Relaxed crystal structures

Hf6C5N (C2/m), relaxed in PBEsol:
{"group": "C2/m", "cell": {"a": 5.624, "b": 9.74, "c": 5.623, "beta": 109.49}, "sites": [["Hf", "4i", 0.2499, 0, 0.751], ["Hf", "8j", 0.2497, 0.1668, 0.2496], ["C", "2a", 0, 0, 0], ["C", "4g", 0, 0.3332, 0], ["C", "4h", 0, 0.167, 0.5], ["N", "2d", 0, 0.5, 0.5]]}
